Relaxed structures: amorphous Nb41La39Al20 oxide

A learned potential made each cell by melting and quenching, and DFT then relaxed it at 0 K.

A cell of the glass, with its volume free (Al7La13Nb14O65), relaxed in r2SCAN+rVV10:
99
Lattice="11.2638 0 0 0 11.2638 0 0 0 11.2638" pbc="T T T"
O 3.805 3.688 0.012
O 9.59 6.148 0.054
O 3.782 0.85 0.555
O 1.027 7.87 0.556
Nb 6.649 9.127 0.684
La 8.51 0.866 0.754
O 8.485 9.362 0.788
O 9.222 3.267 0.916
O 4.706 9.762 0.938
Nb 2.591 2.751 1.128
O 10.925 10.323 1.249
O 1.511 4.283 1.332
La 5.639 4.185 1.799
La 10.087 7.768 1.813
O 3.294 7.362 1.901
Al 3.769 10.926 1.866
Al 1.905 8.396 2.01
O 6.304 7.855 2.086
O 6.575 2.001 2.211
O 2.231 10.146 2.217
O 1.397 1.513 2.315
Al 0.682 11.13 2.392
O 3.746 2.986 2.621
O 9.831 1.236 2.747
La 10.962 3.465 2.662
O 9.879 5.547 2.739
Al 4.741 7.404 2.862
O 7.157 10.767 2.946
O 0.735 8.122 3.285
O 4.337 0.262 3.453
O 5.017 5.779 3.483
O 7.335 4.522 3.625
Nb 6.338 0.968 3.721
O 8.813 7.729 3.713
O 4.675 8.764 4.036
O 0.071 10.692 4.042
Nb 8.619 5.835 4.091
Nb 9.672 0.656 4.509
O 0.986 3.733 4.52
La 2.864 2.493 4.732
La 7.083 8.937 4.656
Al 0.675 9.132 4.709
O 7.867 1.465 4.826
O 5.396 2.917 4.96
Nb 5.816 4.858 5.163
O 7.027 6.582 5.235
Nb 4.056 10.253 5.186
O 10.674 1.796 5.396
O 2.264 9.45 5.413
O 9.037 10.27 5.398
O 5.883 11.04 5.407
O 9.56 5.322 5.571
O 3.263 0.507 6.045
O 10.911 8.381 5.97
O 4.357 5.471 6.111
La 11.257 3.853 6.622
O 6.924 4.399 6.601
O 1.607 6.311 6.569
O 2.457 3.663 6.895
O 4.562 9.282 6.875
Al 2.969 5.364 7.134
La 6.743 2.148 7.182
O 8.99 2.734 7.243
O 7.402 8.834 7.188
Nb 9.568 9.967 7.26
La 8.231 6.441 7.411
Nb 0.321 7.337 7.453
O 0.004 10.521 7.523
La 2.433 10.306 7.927
O 8.762 0.187 7.996
O 10.587 5.899 7.981
Nb 5.862 8.938 8.331
O 0.353 1.95 8.387
O 5.876 6.829 8.403
O 9.777 8.417 8.397
O 5.39 3.682 8.798
O 1.315 8.178 8.78
O 6.151 10.71 8.781
Nb 9.529 2.02 8.874
O 3.081 5.42 8.892
O 3.985 0.825 9.039
La 3.098 2.966 9.043
O 7.816 5.211 9.192
O 10.125 3.728 9.605
Nb 5.883 5.298 9.631
O 4.104 9.427 9.571
O 7.946 2.129 9.812
Al 0.654 1.116 9.919
O 1.48 10.862 9.933
O 6.541 8.463 10.248
O 10.252 0.705 10.321
La 11.08 9.417 10.393
Nb 4.77 11.013 10.369
O 1.586 2.256 10.781
Nb 8.89 4.543 10.828
La 2.616 6.126 11.108
O 4.921 6.055 11.055
O 6.942 4.536 11.245
O 6.525 11.084 11.258

A cell of the glass, with its volume free (Al7La13Nb14O65), relaxed in r2SCAN+rVV10:
99
Lattice="11.2103 0 0 0 11.2103 0 0 0 11.2103" pbc="T T T"
O 7.07 0.41 0.124
O 9.155 3.353 0.132
La 4.601 5.842 0.096
O 10.992 5.307 0.192
O 0.741 7.85 0.395
Nb 8.604 1.443 0.486
O 9.718 10.972 0.821
La 2.666 9.142 1.073
La 5.062 1.425 1.246
O 2.564 1.775 1.177
O 4.972 8.167 1.18
La 8.777 5.755 1.35
O 7.177 2.553 1.505
O 4.387 3.799 1.666
La 1.747 4.145 1.747
O 6.196 5.922 2.026
O 7.496 8.567 2.007
O 3.235 5.921 2.313
O 9.388 1.63 2.351
O 3.403 10.973 2.59
Al 10.027 11.115 2.585
Al 2.137 0.965 2.688
Nb 5.86 7.755 2.841
O 0.63 0.143 2.962
O 9.595 7.027 2.975
O 8.895 4.236 3.182
Nb 4.805 4.841 3.239
O 10.482 9.397 3.175
Nb 7.911 2.763 3.286
O 2.013 8.673 3.382
O 5.573 0.984 3.469
O 8.48 10.707 3.474
Nb 8.741 8.546 3.554
O 2.255 2.355 3.695
O 6.221 3.656 3.841
O 1.087 4.78 3.942
O 5.254 9.247 3.917
Al 0.795 9.778 3.935
Al 4.529 10.842 3.953
O 4.864 6.648 4.17
O 7.243 7.426 4.256
O 3.681 4.298 4.619
La 2.409 6.799 4.656
O 8.094 1.771 4.916
Nb 1.664 3.445 5.178
Al 8.147 11.094 5.173
O 3.732 0.169 5.395
O 8.569 9.172 5.452
La 5.123 2.188 5.574
O 0.675 10.161 5.619
O 0.361 2.27 5.724
O 0.274 7.344 5.917
O 6.528 10.92 6.001
La 6.141 8.278 6.175
O 10.002 4.812 6.265
O 3.746 7.965 6.546
O 2.914 2.633 6.574
O 1.607 4.986 6.583
O 5.932 4.021 6.747
O 8.96 0.171 6.763
La 1.946 0.4 6.845
La 9.451 2.564 6.985
Nb 11.127 5.942 7.061
La 10.273 9.302 7.19
O 6.884 6.513 7.631
Nb 7.068 0.212 7.824
O 9.675 7.06 7.991
O 7.444 1.986 8.062
Nb 5.524 4.822 8.327
O 3.964 5.896 8.348
O 5.255 0.328 8.364
Nb 3.429 8.079 8.394
O 0.133 11.133 8.414
O 11.167 2.943 8.54
O 2.963 9.947 8.502
La 2.392 3.773 8.626
O 1.453 7.528 8.563
O 7.613 9.884 8.73
O 9.011 4.605 9.015
O 0.376 5.342 9.019
Nb 8.196 6.305 8.977
O 5.169 8.365 8.998
O 4.642 3.552 9.345
O 2.763 1.344 9.437
Al 3.901 11.169 9.396
O 10.103 9.186 9.715
O 6.573 5.313 9.893
O 9.434 1.137 9.968
Nb 10.553 3.842 10.101
Nb 10.678 10.796 10.142
Nb 1.258 6.67 10.34
O 3.074 7.549 10.47
O 8.146 7.257 10.571
O 2.391 5.114 10.817
La 6.615 9.324 10.801
Al 1.794 1.352 10.892
O 0.719 2.743 10.961
O 4.374 10.686 11.003
O 1.168 10.927 11.102

A cell of the glass, with its volume free (Al6La14Nb14O65), relaxed in r2SCAN+rVV10:
99
Lattice="11.2376 0 0 0 11.2376 0 0 0 11.2376" pbc="T T T"
O 7.421 1.083 0.082
O 7.065 3.788 0.308
O 9.554 8.497 0.363
O 6.099 9.285 0.466
O 7.193 6.686 0.799
O 3.812 2.5 0.905
O 4.555 6.963 1.021
Nb 3.313 0.332 1.144
O 1.556 1.295 1.273
O 9.73 2.731 1.357
Nb 2.08 3.175 1.375
O 2.97 5.035 1.37
La 11.132 10.107 1.453
Nb 8.899 6.95 1.63
Nb 8.474 1.326 1.653
Nb 1.244 6.266 1.686
O 2.476 10.089 1.867
O 8.576 10.709 1.961
O 4.878 0.434 2.126
O 10.968 7.287 2.229
O 0.641 4.499 2.282
O 2.448 7.364 2.535
O 9.113 5.453 2.681
Nb 4.266 6.118 2.771
O 7.412 2.01 2.968
O 8.375 8.084 3.022
La 6.433 9.675 3.123
O 2.591 2.946 3.286
O 5.37 4.71 3.282
O 10.309 1.179 3.414
La 5.105 2.315 3.641
O 5.08 7.481 3.716
La 10.125 3.728 3.76
O 0.217 9.769 3.757
La 2.604 9.165 4.196
O 3.107 5.665 4.311
O 4.53 10.234 4.375
Al 2.422 4.076 4.611
Nb 11.05 0.162 4.777
La 10.078 7.893 4.755
O 1.677 0.232 5.25
O 7.191 10.287 5.16
O 0.843 4.201 5.312
O 9.671 5.547 5.525
O 1.059 7.485 5.526
O 3.759 3.475 5.612
O 5.691 1.543 5.703
O 9.975 10.329 5.842
La 5.196 5.672 5.864
O 11.022 1.602 6.196
O 8.586 8.421 6.422
O 8.361 3.214 6.468
Al 8.318 10.356 6.539
La 5.257 10.478 6.478
O 3.119 8.866 6.711
Al 1.622 1.139 6.832
O 5.729 7.94 6.828
Al 6.906 2.146 6.888
O 7.239 5.905 6.937
O 8.284 0.878 7.019
O 5.798 3.667 7.085
Al 0.845 4.135 7.084
Nb 2.076 7.286 7.078
Al 9.647 2.085 7.239
Nb 8.947 5.063 7.158
O 3.418 0.753 7.272
Nb 4.182 2.591 7.34
O 1.972 2.803 7.368
O 3.56 6.127 7.418
O 10.465 3.782 7.713
Nb 7.333 7.82 7.68
O 1.159 5.607 8.028
O 7.238 9.832 7.983
O 1.033 0.078 8.125
O 9.329 6.61 8.176
O 5.796 1.492 8.266
O 1.378 8.166 8.567
O 10.095 1.577 8.907
O 9.817 9.736 8.933
La 2.834 9.985 9.006
O 3.933 3.349 9.069
O 8.196 4.285 9.104
Nb 10.898 11.112 9.459
O 7.221 7.751 9.644
La 3.046 5.413 9.801
La 10.7 7.485 9.767
O 4.141 8.107 9.75
O 5.608 5.695 10.075
La 5.533 2.197 10.461
La 10.249 3.422 10.461
O 0.951 10.114 10.51
La 7.944 10.094 10.542
O 3.917 0.126 10.634
Nb 7.421 5.23 10.566
O 1.316 3.683 10.918
Nb 5.531 7.69 10.884
O 10.045 0.298 11.148
O 9.393 5.705 11.071
O 1.251 6.598 11.097

A cell of the glass, with its volume free (Al7La13Nb14O65), relaxed in r2SCAN+rVV10:
99
Lattice="11.2236 0 0 0 11.2236 0 0 0 11.2236" pbc="T T T"
O 2.366 6.921 0.321
Al 6.855 1.255 0.427
O 1.964 9.843 0.446
La 6.43 8.578 0.464
Al 9.545 10.349 0.487
O 8.342 0.402 0.609
La 3.686 0.722 0.609
Al 9.161 7.098 0.631
O 8.85 8.814 0.82
O 7.497 6.577 0.899
La 6.339 4.628 1.099
O 10.375 2.353 1.222
O 0.972 4.53 1.332
O 4.607 9.913 1.277
Nb 10.3 4.244 1.515
O 10.305 6.241 1.624
O 10.843 10.834 1.6
O 5.731 1.415 1.776
O 3.812 3.97 1.841
O 8.414 4.23 2.232
Nb 1.282 10.145 2.348
O 2.383 0.401 2.499
La 1.483 6.536 2.618
O 0.269 8.453 2.831
O 6.118 8.523 2.847
O 2.759 8.888 3.029
Nb 4.625 9.532 3.169
La 10.272 1.277 3.364
O 6.014 3.55 3.39
O 10.681 3.786 3.437
Al 6.152 1.529 3.536
O 7.947 1.761 3.534
O 4.383 6.161 3.464
Al 7.8 3.531 3.701
Nb 4.058 4.18 3.651
O 5.594 11.046 3.838
O 2.183 4.679 4.136
O 0.418 10.569 4.128
O 3.709 2.429 4.434
Al 0.788 3.743 4.542
Nb 11.16 8.758 4.798
O 0.198 6.841 4.873
O 0.822 2.044 4.985
O 4.733 8.785 5.046
O 9.34 8.765 5.005
O 8.201 4.2 5.224
O 6.758 7.055 5.24
Nb 4.902 6.639 5.294
La 7.051 9.517 5.263
O 6.064 1.86 5.419
O 4.748 4.79 5.608
La 9.058 6.227 5.827
O 9.592 1.574 5.915
O 3.152 7.144 6.039
O 3.636 0.076 6.066
Nb 4.284 1.738 6.111
O 0.189 4.165 6.159
O 0.735 9.063 6.496
Nb 11.076 2.231 6.696
O 7.791 10.983 6.959
La 7.752 2.885 7.068
La 1.494 5.921 7.065
La 3.261 9.252 7.102
O 3.015 2.539 7.376
O 8.203 8.076 7.365
O 5.336 6.906 7.464
O 5.668 9.605 7.539
O 10.577 6.645 7.674
O 0.71 0.984 7.895
O 5.534 1.377 7.93
O 8.51 5.072 7.932
O 10.105 3.057 8.163
Nb 6.657 8.106 8.326
O 5.845 3.86 8.513
La 10.447 8.859 8.536
Nb 6.846 11.187 8.518
O 3.289 5.42 8.59
Nb 2.37 1.445 8.864
Nb 5.093 5.52 8.928
O 8.026 1.311 9.028
O 1.637 8.277 8.987
O 0.629 4.896 9.15
Nb 9.993 5.303 9.119
O 3.016 11.009 9.212
Al 5.549 2.34 9.545
O 7.296 9.537 9.546
O 6.558 6.802 9.664
O 4.371 8.44 9.929
O 3.835 2.45 10.002
O 9.725 6.966 10.131
O 10.25 10.519 10.1
La 10.147 1.728 10.206
O 1.39 2.032 10.345
O 5.793 0.566 10.36
Nb 2.64 8.452 10.548
O 4.722 5.302 10.737
O 9.669 4.311 10.792
La 2.42 4.461 10.766
O 6.698 2.859 10.867

A cell of the glass, with its volume free (Al7La13Nb14O65), relaxed in r2SCAN+rVV10:
99
Lattice="11.1581 0 0 0 11.1581 0 0 0 11.1581" pbc="T T T"
Al 5.823 10.512 0.115
O 1.215 10.312 0.236
O 4.08 10.29 0.194
La 2.705 1.531 0.64
O 2.491 7.901 0.69
O 6.897 9.346 0.772
O 6.383 0.727 1.004
O 7.185 3.286 1.325
La 10.735 3.883 1.301
La 5.941 5.194 1.326
O 1.109 5.957 1.34
O 7.601 6.806 1.304
O 10.023 8.093 1.265
O 9.995 10.94 1.39
O 4.472 2.794 1.861
Al 6.082 2.106 2.024
O 4.036 5.921 2.419
Nb 2.505 6.824 2.515
La 0.644 9.635 2.499
O 2.513 11.112 2.507
O 9.134 5.264 2.558
La 7.834 10.647 2.612
O 1.494 2.818 2.68
Nb 9.107 7.121 2.664
O 9.913 2.292 2.889
O 2.596 8.451 3.434
O 6.857 1.626 3.525
O 7.917 8.235 3.657
O 5.473 10.034 3.676
O 6.018 4.898 3.757
O 1.849 5.627 3.821
Al 0.203 2.563 3.896
La 3.474 3.659 3.856
O 10.613 7.03 3.887
O 10.069 10.175 3.863
Nb 3.707 10.69 3.918
La 8.286 3.592 4.02
O 4.098 1.274 4.364
O 10.77 4.107 4.554
Al 0.329 5.682 4.708
O 0.283 1.174 5
O 7.865 10.594 5.142
O 5.504 7.374 5.16
Nb 9.766 0.15 5.313
Nb 6.752 8.787 5.339
O 2.831 10.26 5.494
Nb 5.849 5.295 5.611
O 8.839 1.902 5.675
La 6.119 1.099 5.812
O 2.228 3.135 5.816
O 7.713 5.394 5.842
O 5.677 3.465 5.876
O 3.767 5.415 5.941
O 0.999 5.843 6.342
O 5.539 9.827 6.373
La 3.675 8.287 6.624
O 7.669 8.22 6.784
O 10.244 10.602 6.883
La 1.608 1.084 7.015
O 1.395 8.438 6.994
Nb 2.517 4.484 7.158
O 4.136 1.011 7.337
Al 8.806 2.161 7.424
O 5.725 6.22 7.689
O 9.967 7.58 7.682
O 7.581 0.949 7.799
Nb 0.543 7.101 7.873
O 10.452 1.946 8.074
O 8.108 3.557 8.148
La 8.305 5.901 8.082
O 10.553 4.93 8.157
O 1.616 3.065 8.281
O 4.03 4.226 8.292
La 8.356 9.939 8.411
O 1.995 5.788 8.581
O 3.822 9.37 8.833
Nb 4.356 0.236 8.969
Nb 10.981 3.493 9.168
Nb 4.99 5.556 9.312
O 2.428 0.137 9.409
O 1.776 7.949 9.503
O 6.118 10.654 9.54
O 10.347 9.596 9.877
O 6.304 4.539 10.038
O 8.336 7.829 9.958
La 7.29 2.353 10.114
O 10.982 6.718 10.065
O 8.882 0.603 10.164
O 4.579 1.654 10.158
Nb 2.62 9.392 10.421
O 9.575 3.516 10.47
O 5.646 7.068 10.451
O 1.023 4.339 10.559
Nb 1.733 6.197 10.646
Al 9.977 8.027 10.608
O 3.538 5.567 10.688
Nb 10.529 0.148 10.862
O 0.414 1.748 10.916
Al 7.052 7.814 11.149

A cell of the glass, with its volume free (Al7La13Nb14O65), relaxed in r2SCAN+rVV10:
99
Lattice="11.2623 0 0 0 11.2623 0 0 0 11.2623" pbc="T T T"
O 4.337 2.365 0.061
O 8.687 4.249 0.056
O 2.732 4.613 0.128
O 0.462 10.924 0.119
O 6.04 4.726 0.237
O 8.092 9.413 0.266
O 6.01 0.12 0.517
La 11.051 3.673 0.472
Al 7.555 5.686 0.521
O 10.344 6.497 0.914
La 4.135 6.595 0.942
O 6.486 7.225 0.972
O 4.44 9.087 1.009
La 10.375 9.191 1.192
O 2.902 0.115 1.348
O 7.574 2.041 1.509
O 1.573 8.564 1.535
Al 1.152 0.352 1.575
Al 7.374 8.587 1.62
O 0.745 2.008 1.993
Nb 4.441 10.6 2.091
O 8.087 5.4 2.231
La 5.255 3.394 2.269
Nb 7.334 0.419 2.45
O 9.033 10.953 2.403
O 8.684 7.972 2.626
O 6.478 9.802 2.618
Nb 9.706 6.043 2.749
O 5.335 0.954 2.849
O 11.015 4.552 2.834
O 0.573 10.48 2.824
O 2.785 3.854 3.011
O 3.087 7.333 2.966
O 4.966 5.588 3.231
O 11.25 7.675 3.441
Nb 1.616 8.595 3.444
Nb 1.282 3.028 3.574
O 3.472 10.104 3.661
O 6.76 3.527 4.095
O 7.664 0.875 4.305
O 2.3 1.593 4.407
Nb 3.842 6.364 4.548
O 10.784 1.948 4.557
O 9.266 6.151 4.571
La 10.118 10.888 4.557
La 7.268 7.637 4.665
Al 2.669 11.191 4.847
O 2.065 7.442 5.137
O 1.361 10.06 5.154
O 0.936 3.937 5.27
Nb 7.202 2.411 5.416
O 4.958 7.484 5.402
O 8.303 9.424 5.496
La 11.252 6.341 5.692
O 3.602 5.056 5.911
Nb 10.736 2.863 6.232
O 10.566 8.595 6.205
O 3.577 0.275 6.316
O 8.79 2.926 6.328
O 5.679 2.345 6.394
O 7.372 6.383 6.557
La 3.351 2.812 6.665
O 9.427 0.113 6.911
O 0.561 1.847 7.263
O 10.85 4.514 7.273
La 1.341 8.978 7.282
Nb 9.227 9.542 7.275
O 1.397 6.63 7.777
O 3.935 9.05 7.796
La 3.93 6.403 8.13
Nb 3.972 10.869 8.079
Nb 7.713 6.469 8.326
O 9.706 6.795 8.318
O 7.853 8.761 8.333
O 2.267 4.097 8.412
Al 0.838 5.075 8.359
O 10.691 9.779 8.505
O 5.869 0.001 8.611
O 2.089 10.79 8.638
O 7.416 4.698 8.783
O 3.859 1.674 8.863
O 6.004 7.013 9.018
O 4.613 4.263 9.138
La 11.127 0.685 9.288
Al 6.184 4.057 9.835
O 0.106 5.188 9.937
O 6.791 2.362 10.109
Nb 2.999 3.315 10.15
La 6.298 9.067 10.086
Nb 10.258 6.726 10.175
O 3.416 7.378 10.175
O 4.184 10.65 10.164
Nb 5.286 1.02 10.269
O 1.379 2.402 10.352
O 0.02 8.205 10.375
O 8.326 6.732 10.473
O 9.749 1.878 10.749
La 2.335 9.357 10.779
Al 8.225 2.571 11.181
